Relaxed crystal structures

Ag2HgSiSe2S2 (C2), relaxed in r2SCAN:
{"group": "C2", "cell": {"a": 13.027, "b": 5.681, "c": 5.718, "beta": 115.52}, "sites": [["Ag", "4c", 0.2469, 0, 0.2942], ["Hg", "2a", 0, 0.5675, 0], ["Si", "2b", 0, 0.046, 0.5], ["Se", "4c", 0.1255, 0.8112, 0.8264], ["S", "4c", 0.104, 0.2476, 0.3728]]}

Ag2HgSiSe4 (I-42m), relaxed in r2SCAN:
{"group": "I-42m", "cell": {"a": 5.858, "c": 12.046}, "sites": [["Ag", "4d", 0, 0.5, 0.25], ["Hg", "2a", 0, 0, 0], ["Si", "2b", 0, 0, 0.5], ["Se", "8i", 0.2194, 0.2194, 0.3841]]}

Ag2HgSiSe4 (I-4), relaxed in r2SCAN:
{"group": "I-4", "cell": {"a": 6.034, "c": 11.38}, "sites": [["Ag", "2a", 0, 0, 0], ["Si", "2b", 0, 0, 0.5], ["Ag", "2c", 0, 0.5, 0.25], ["Hg", "2d", 0, 0.5, 0.75], ["Se", "8g", 0.2746, 0.2807, 0.1128]]}

Ag2HgGeTe2Se2 (C2), relaxed in r2SCAN:
{"group": "C2", "cell": {"a": 13.699, "b": 6.151, "c": 6.125, "beta": 115.38}, "sites": [["Ag", "4c", 0.2493, 0, 0.2867], ["Hg", "2a", 0, 0.4456, 0], ["Ge", "2b", 0, 0.9452, 0.5], ["Te", "4c", 0.1323, 0.1991, 0.8456], ["Se", "4c", 0.1133, 0.7414, 0.3676]]}

Ag2SnSeS2 (Cmc21), relaxed in r2SCAN:
{"group": "Cmc2_1", "cell": {"a": 12.378, "b": 7.233, "c": 6.869}, "sites": [["Ag", "8b", 0.1753, 0.147, 0], ["Sn", "4a", 0, 0.3273, 0.464], ["Se", "4a", 0, 0.3306, 0.8464], ["S", "8b", 0.1627, 0.178, 0.3666]]}

AgCdInSe3 (Cm), relaxed in r2SCAN:
{"group": "Cm", "cell": {"a": 14.302, "b": 4.285, "c": 6.156, "beta": 115.58}, "sites": [["Ag", "2a", 0, 0, 0], ["Cd", "2a", 0.3343, 0, 0.3308], ["In", "2a", 0.663, 0, 0.6451], ["Se", "2a", 0.1655, 0, 0.9028], ["Se", "2a", 0.4992, 0, 0.2473], ["Se", "2a", 0.8308, 0, 0.5809]]}

AgCdInSe3 (C2221), relaxed in r2SCAN:
{"group": "C222_1", "cell": {"a": 17.976, "b": 6.184, "c": 6.109}, "sites": [["Ag", "4a", 0.084, 0, 0], ["In", "4a", 0.4183, 0, 0], ["Cd", "4a", 0.747, 0, 0], ["Se", "4b", 0, 0.7463, 0.25], ["Se", "8c", 0.1651, 0.2511, 0.259]]}

Ag2SnSeS2 (Cc), relaxed in r2SCAN:
{"group": "Cc", "cell": {"a": 7.117, "b": 12.619, "c": 7.17, "beta": 107.41}, "sites": [["Sn", "4a", 0, 0.0858, 0], ["Ag", "4a", -0.0601, 0.4088, -0.0333], ["Ag", "4a", -0.0082, 0.7425, -0.0241], ["Se", "4a", 0.353, 0.4175, 0.1183], ["S", "4a", 0.3508, 0.0819, 0.0972], ["S", "4a", 0.364, 0.7382, 0.1081]]}

Ag2HgGeTe2Se2 (C2), relaxed in r2SCAN:
{"group": "C2", "cell": {"a": 8.895, "b": 11.973, "c": 6.331, "beta": 135.69}, "sites": [["Ag", "2a", 0, 0.988, 0], ["Ge", "2a", 0, 0.4879, 0], ["Ag", "2b", 0, 0.2674, 0.5], ["Hg", "2b", 0, 0.7428, 0.5], ["Te", "4c", 0.249, 0.1143, 0.9754], ["Se", "4c", 0.2702, 0.8779, 0.546]]}
